Relaxed point defects in InGaAl2O6 (C2/c)

Each is one defect in a periodic cell, named by the atoms that it adds and removes. Nearby atoms may have rearranged, and its site needn't be the most stable one. Unless it was free, the lattice is the bulk crystal's, which may come from another functional.

In in place of one Ga atom (Al16Ga7In9O48, charge -2), loosely relaxed in r2SCAN:
80
Lattice="-6.8473 -5.0681 5.2006 6.8473 -5.0681 -5.2006 3.8998 0 10.3929" pbc="T T T"
O 4.836 -5.743 -3.423
O 6.348 -4.315 -1.676
In 5.042 -6.114 -1.264
O 3.643 -4.329 -0.873
O 3.595 -7.633 -0.466
O 1.018 -4.446 -0.17
O 7.697 -5.643 0.148
O 0.778 -7.569 0.474
O 0.684 -0.809 0.833
Al 0.701 -5.815 0.932
O 5.113 -5.844 0.925
In -0.594 -9.15 1.322
Ga 3.715 -7.092 1.267
In 3.83 -4.024 1.331
In -0.826 -2.367 1.252
Al -1.965 -5.841 1.652
O 2.419 -5.774 1.679
Al 6.841 -5.845 1.672
O -1.978 -7.567 2.16
O 2.426 -2.543 2.163
O 8.651 -5.566 2.43
O -0.157 -5.599 2.462
O -2.331 -4.466 2.725
O 6.446 -4.493 2.738
O 3.868 -7.655 2.996
O -0.425 -2.533 3.291
O 3.886 -4.361 3.529
Al 8.291 -4.259 3.545
Al -0.476 -4.291 3.611
Ga -1.862 -8.121 3.896
In 2.543 -6.147 3.886
Ga 2.537 -3.068 3.909
Al 1.213 -9.379 4.25
O 1.23 -4.378 4.34
Al -3.191 -4.308 4.272
Al 5.602 -4.332 4.272
O 1.175 -7.64 4.73
O 5.543 -2.591 4.759
O 7.399 -4.502 5.046
O -1.417 -4.518 5.066
O 5.288 -5.725 5.327
O -3.532 -5.651 5.388
O 2.697 -2.504 5.643
O -1.689 -7.594 5.651
O 2.691 -5.865 6.077
Al 2.671 -0.764 6.127
Al -1.75 -5.864 6.155
Al 7.079 -5.831 6.167
Ga 1.315 -7.102 6.477
In 1.372 -4.032 6.521
Ga 5.731 -2.019 6.488
Al -4.508 -5.903 6.824
Al 4.393 -5.898 6.84
O -0.014 -5.813 6.846
O 4.364 -7.615 7.364
O 0.026 -2.499 7.4
O -2.523 -5.685 7.724
O 6.168 -5.66 7.663
O -4.78 -4.563 7.924
O 4.019 -4.525 7.872
O 1.426 -7.612 8.229
O 5.887 -2.569 8.218
O 1.406 -4.443 8.682
Al -2.939 -4.303 8.73
Al 5.843 -4.289 8.727
In -0.024 -6.131 9.036
Ga 4.523 -8.122 9.123
Ga 0.202 -3.049 9.137
In 4.44 -1.062 9.06
Al 3.135 -4.332 9.368
O 3.142 -9.354 9.508
O -1.235 -4.251 9.527
O 2.991 -2.542 9.576
O -3.839 -4.494 10.227
O 2.824 -5.644 10.532
O 0.376 -2.523 10.899
O 0.225 -5.82 11.266
In -1.081 -4.02 11.721
O -2.458 -5.801 12.065
O -1.004 -4.359 13.914

In in place of one Ga atom (Al16Ga7In9O48, charge -1, atomic moments summing to 0.7 μB), loosely relaxed in r2SCAN:
80
Lattice="-6.8473 -5.0681 5.2006 6.8473 -5.0681 -5.2006 3.8998 0 10.3929" pbc="T T T"
O 4.831 -5.745 -3.415
O 6.35 -4.318 -1.689
In 5.037 -6.11 -1.256
O 3.643 -4.33 -0.869
O 3.598 -7.63 -0.463
O 1.019 -4.445 -0.164
O 7.695 -5.644 0.146
O 0.766 -7.569 0.467
O 0.689 -0.805 0.829
Al 0.702 -5.816 0.934
O 5.115 -5.842 0.921
In -0.817 -2.337 1.248
In -0.601 -9.145 1.317
Ga 3.719 -7.088 1.271
In 3.83 -4.028 1.331
Al -1.968 -5.841 1.652
O 2.418 -5.776 1.686
Al 6.843 -5.847 1.671
O -1.978 -7.567 2.164
O 2.427 -2.544 2.164
O 8.652 -5.578 2.438
O -0.155 -5.601 2.463
O -2.326 -4.451 2.713
O 6.448 -4.493 2.735
O 3.866 -7.653 3
O -0.435 -2.54 3.259
O 3.89 -4.363 3.523
Al 8.289 -4.261 3.544
Al -0.477 -4.295 3.609
Ga -1.859 -8.128 3.898
In 2.543 -6.146 3.887
Ga 2.547 -3.072 3.911
Al 1.213 -9.379 4.25
O 1.227 -4.371 4.341
Al -3.186 -4.303 4.267
Al 5.607 -4.332 4.271
O 1.178 -7.639 4.733
O 5.549 -2.59 4.76
O 7.404 -4.503 5.049
O -1.415 -4.518 5.063
O 5.289 -5.727 5.324
O -3.533 -5.647 5.382
O -1.695 -7.594 5.649
O 2.691 -2.509 5.645
O 2.692 -5.86 6.073
Al 2.667 -0.766 6.129
Al -1.75 -5.863 6.154
Al 7.073 -5.833 6.167
Ga 1.316 -7.096 6.478
In 1.367 -4.035 6.517
Ga 5.731 -2.015 6.489
Al -4.499 -5.901 6.824
Al 4.394 -5.896 6.838
O -0.016 -5.811 6.85
O 4.369 -7.616 7.364
O 0.027 -2.503 7.4
O -2.522 -5.686 7.725
O 6.167 -5.66 7.667
O -4.779 -4.562 7.924
O 4.019 -4.521 7.868
O 1.423 -7.611 8.229
O 5.881 -2.566 8.221
O 1.41 -4.438 8.675
Al -2.945 -4.304 8.731
Al 5.842 -4.288 8.73
In -0.026 -6.129 9.035
Ga 4.523 -8.13 9.121
Ga 0.196 -3.057 9.137
In 4.445 -1.061 9.06
Al 3.137 -4.341 9.364
O 3.143 -9.362 9.513
O -1.237 -4.256 9.532
O 3.001 -2.556 9.613
O -3.836 -4.496 10.233
O 2.821 -5.634 10.537
O 0.377 -2.526 10.897
O 0.224 -5.817 11.263
In -1.089 -4.024 11.715
O -2.462 -5.805 12.076
O -0.999 -4.357 13.902
